Relaxed point defects in HgIn4As4Se (R3m)

Each is one defect in a periodic cell, named by the atoms that it adds and removes. Nearby atoms may have rearranged, and its site needn't be the most stable one. Unless it was free, the lattice is the bulk crystal's, which may come from another functional.

Ge in place of one As atom (As27GeHg7In28Se7, charge +1), relaxed in r2SCAN+rVV10:
70
Lattice="-8.6085 -7.4552 0 2.1521 -11.1828 0 0 -2.4851 17.6427" pbc="T T T"
Hg -2.2 -3.844 0.048
Hg -0.014 -0.084 0.016
Hg -2.216 -11.526 0.134
Hg -6.48 -10.753 0.133
Hg -4.112 -7.648 0.078
As -4.359 -14.881 2.461
As 0.034 -7.411 2.521
As -6.44 -18.627 2.577
As -6.467 -11.157 2.628
As -2.15 -11.166 2.643
As -4.29 -7.457 2.616
As -2.184 -3.702 2.592
In -6.45 -16.149 3.424
In -4.295 -12.433 3.414
In 0.033 -12.41 3.447
In -2.1 -8.664 3.433
In -4.359 -4.951 3.372
In -0.028 -4.94 3.44
In -6.45 -8.678 3.491
As -4.344 -4.907 6.022
As -6.458 -16.093 6.065
As -4.321 -12.384 6.05
As 0.017 -12.368 6.085
As -6.451 -8.636 6.126
As -2.12 -8.64 6.075
As -0.008 -4.867 6.098
In -6.468 -13.616 6.93
In -2.144 -13.615 6.889
In -4.273 -9.901 6.915
In -2.171 -6.141 6.878
In -4.311 -17.339 6.966
In 0.032 -9.9 6.964
In 0.007 -2.384 7.052
As -2.106 -13.534 9.517
As -2.208 -6.064 9.512
As -4.29 -17.278 9.616
As -6.468 -13.562 9.561
As -4.299 -9.851 9.557
As -0.015 -9.831 9.613
As -0.002 -2.251 9.741
In -4.239 -14.767 10.343
In -0.065 -7.321 10.333
In -6.455 -11.083 10.424
In -4.289 -7.382 10.443
In -2.159 -11.096 10.458
In -2.14 -3.617 10.452
In -6.447 -18.352 10.679
As -4.156 -14.805 12.977
As -0.111 -7.327 12.971
As -0.05 -14.9 13.088
As -6.453 -11.163 13.064
As -2.158 -11.173 13.098
As -4.271 -7.488 13.083
In -6.438 -15.848 13.46
Ge -6.47 -18.629 13.607
In -2.139 -16.218 13.934
In -4.317 -12.379 13.931
In -2.116 -8.72 13.938
In -0.004 -4.891 13.904
In -0.071 -12.474 14.024
In -6.386 -8.729 13.999
Se -6.486 -17.147 15.722
Se -2.231 -16.348 16.528
Se -4.244 -12.584 16.533
Se -2.08 -8.773 16.541
Se -0.063 -5.067 16.506
Se -0.129 -12.694 16.625
Se -6.334 -9.008 16.594
Hg -4.388 -17.708 17.558
Hg -0.038 -10.21 17.616

Ge in place of one As atom (As63GeHg16In64Se16, charge -1), relaxed in r2SCAN+rVV10:
160
Lattice="-17.2171 0 0 -8.6085 -14.9104 0 -8.6085 4.9701 17.6427" pbc="T T T"
Hg -19.371 -11.183 0.013
Hg -15.069 -11.186 0.014
Hg -10.759 -11.182 0.005
Hg -6.465 -11.178 0.003
Hg -21.518 -7.461 0.023
Hg -17.216 -7.459 0.013
Hg -12.921 -7.463 0.024
Hg -15.055 -3.728 0.004
Hg -2.161 -3.73 0.004
Hg -17.218 -0.004 0.008
Hg -12.91 -0.009 0.004
Hg -8.612 0.008 0.026
Hg -4.309 -0.014 0.004
As -23.675 -11.183 2.567
As -19.367 -11.182 2.574
As -15.07 -11.184 2.575
As -10.762 -11.185 2.568
As -21.518 -7.46 2.585
As -17.218 -7.462 2.574
As -12.919 -7.462 2.586
As -8.61 -7.458 2.563
As -19.371 -3.731 2.568
As -15.064 -3.73 2.567
As -10.761 -3.731 2.563
As -6.458 -3.73 2.563
As -17.218 -0.002 2.57
As -12.913 -0.002 2.567
As -8.61 0.005 2.588
As -4.306 -0.004 2.567
In -25.827 -12.426 3.421
In -21.521 -12.426 3.416
In -17.219 -12.424 3.436
In -12.916 -12.428 3.416
In -23.678 -8.698 3.423
In -19.368 -8.7 3.434
In -15.068 -8.702 3.436
In -10.758 -8.699 3.423
In -21.526 -4.97 3.423
In -17.217 -4.974 3.415
In -12.91 -4.971 3.423
In -8.609 -4.973 3.42
In -19.372 -1.246 3.42
In -15.064 -1.245 3.42
In -10.762 -1.249 3.422
In -6.457 -1.249 3.423
As -25.825 -12.427 6.062
As -21.518 -12.424 6.056
As -17.218 -12.425 6.077
As -12.917 -12.425 6.056
As -23.675 -8.699 6.067
As -19.369 -8.699 6.075
As -15.066 -8.7 6.077
As -10.759 -8.7 6.067
As -21.522 -4.969 6.067
As -17.217 -4.976 6.055
As -12.913 -4.971 6.067
As -8.609 -4.972 6.064
As -19.369 -1.243 6.061
As -15.066 -1.243 6.061
As -10.764 -1.247 6.066
As -6.456 -1.245 6.067
In -25.825 -9.945 6.942
In -21.523 -9.943 6.938
In -17.218 -9.941 6.946
In -12.911 -9.944 6.939
In -23.674 -6.214 6.936
In -19.369 -6.211 6.938
In -15.066 -6.212 6.939
In -10.761 -6.215 6.936
In -21.519 -2.484 6.941
In -17.218 -2.493 6.931
In -12.917 -2.486 6.942
In -8.61 -2.487 6.936
In -19.375 1.245 6.934
In -15.059 1.244 6.934
In -10.764 1.239 6.938
In -6.455 1.241 6.938
As -25.823 -9.946 9.578
As -21.523 -9.944 9.575
As -17.215 -9.942 9.581
As -12.906 -9.945 9.576
As -23.673 -6.213 9.574
As -19.369 -6.21 9.574
As -15.064 -6.211 9.576
As -10.759 -6.215 9.574
As -21.518 -2.483 9.577
As -17.218 -2.478 9.556
As -12.918 -2.486 9.579
As -8.609 -2.488 9.574
As -19.359 1.237 9.558
As -15.071 1.235 9.559
As -10.763 1.238 9.574
As -6.451 1.239 9.575
In -19.369 -11.187 10.445
In -15.061 -11.185 10.446
In -25.824 -7.462 10.444
In -21.519 -7.458 10.44
In -17.217 -7.455 10.444
In -12.913 -7.458 10.442
In -23.669 -3.726 10.443
In -10.765 -3.728 10.443
In -8.607 0 10.441
In -27.975 -11.198 10.455
In -23.671 -11.199 10.453
In -19.358 -3.722 10.452
In -15.079 -3.724 10.454
In -21.508 0.007 10.453
In -17.216 -0.003 10.506
In -12.923 0.003 10.454
As -27.957 -11.178 13.094
As -23.677 -11.177 13.093
As -19.368 -11.189 13.085
As -15.055 -11.187 13.086
As -25.822 -7.459 13.085
As -21.518 -7.46 13.08
As -17.216 -7.456 13.085
As -12.911 -7.459 13.082
As -23.674 -3.73 13.084
As -19.385 -3.73 13.092
As -15.054 -3.727 13.094
As -10.76 -3.733 13.084
As -21.523 -0.016 13.092
Ge -17.217 -0.006 13.088
As -12.904 -0.02 13.093
As -8.605 -0.002 13.081
In -27.98 -8.703 13.929
In -23.665 -8.703 13.93
In -19.367 -8.703 13.93
In -15.064 -8.701 13.93
In -25.824 -4.974 13.928
In -21.52 -4.979 13.93
In -17.22 -4.961 13.92
In -12.918 -4.978 13.929
In -23.672 -1.24 13.929
In -19.319 -1.22 13.921
In -15.112 -1.217 13.922
In -10.754 -1.244 13.931
In -17.207 2.42 13.928
In -21.5 2.476 13.921
In -12.92 2.471 13.92
In -8.602 2.484 13.93
Se -32.281 -8.695 16.538
Se -27.977 -8.689 16.539
Se -23.674 -8.693 16.54
Se -19.371 -8.698 16.538
Se -30.127 -4.971 16.539
Se -25.826 -4.97 16.536
Se -21.528 -4.973 16.54
Se -17.22 -4.962 16.534
Se -19.398 -1.26 16.549
Se -27.972 -1.247 16.541
Se -23.676 -1.244 16.539
Se -25.824 2.483 16.538
Se -21.512 2.483 16.534
Se -12.92 2.479 16.534
Se -15.039 -1.26 16.551
Se -17.217 2.52 16.554
Hg -17.222 -2.464 17.636
Hg -19.348 1.224 17.635
Hg -15.091 1.226 17.636

One Se vacancy (As28Hg7In28Se6), relaxed in r2SCAN+rVV10:
69
Lattice="8.6085 7.4552 0 -10.7607 3.7276 0 -21.5214 4.9701 17.6427" pbc="T T T"
Hg -4.347 7.244 0.017
Hg 8.375 7.511 0.019
Hg 2.451 3.455 0.123
Hg -0.081 7.883 0.118
As -2.021 3.811 2.098
As -6.416 3.76 2.539
As 4.382 7.499 2.545
As -10.722 3.755 2.568
As -8.594 7.481 2.623
As -4.273 7.464 2.572
As 0.016 7.465 2.615
In -4.147 2.596 3.214
In -8.563 2.52 3.433
In -2.139 6.121 3.361
In -10.837 6.278 3.351
In -4.255 9.95 3.436
In -8.532 9.998 3.393
In -6.418 6.23 3.456
As -15.019 6.24 5.919
As -10.78 6.227 6.012
As -2.149 6.202 6.025
As -8.607 9.944 6.045
As -8.607 2.496 6.073
As -6.448 6.205 6.099
As -4.322 9.932 6.086
In -17.169 4.996 6.869
In -12.925 4.984 6.916
In -8.635 4.99 6.928
In -15.042 8.672 6.939
In -10.764 8.697 6.932
In -2.158 8.689 6.929
In -6.482 8.69 6.98
As -17.228 4.96 9.526
As -12.956 4.952 9.566
As -19.409 8.686 9.581
As -15.07 8.669 9.589
As -10.79 8.682 9.584
As -6.539 8.656 9.637
As -12.95 12.424 9.583
In -17.244 7.434 10.431
In -15.106 11.166 10.447
In -10.783 11.181 10.427
In -12.921 7.418 10.493
In -21.564 7.463 10.476
In -6.496 11.16 10.467
In -8.702 7.404 10.563
As -25.875 7.424 13.107
As -17.283 7.429 13.076
As -12.939 7.38 13.149
As -21.6 7.473 13.136
As -15.138 11.134 13.093
As -10.813 11.161 13.075
As -19.576 11.077 13.247
In -19.446 6.199 13.914
In -17.318 9.915 13.93
In -12.966 9.889 13.91
In -19.426 13.619 13.923
In -15.147 6.2 13.975
In -15.109 13.607 13.968
In -21.708 9.832 14.392
Se -19.415 6.123 16.533
Se -17.215 9.919 16.545
Se -19.366 13.631 16.543
Se -23.779 13.676 16.531
Se -23.713 6.413 16.554
Se -25.67 9.811 16.56
Hg -22.648 9.289 17.049
Hg -27.889 8.711 17.612
Hg -17.118 12.425 17.631
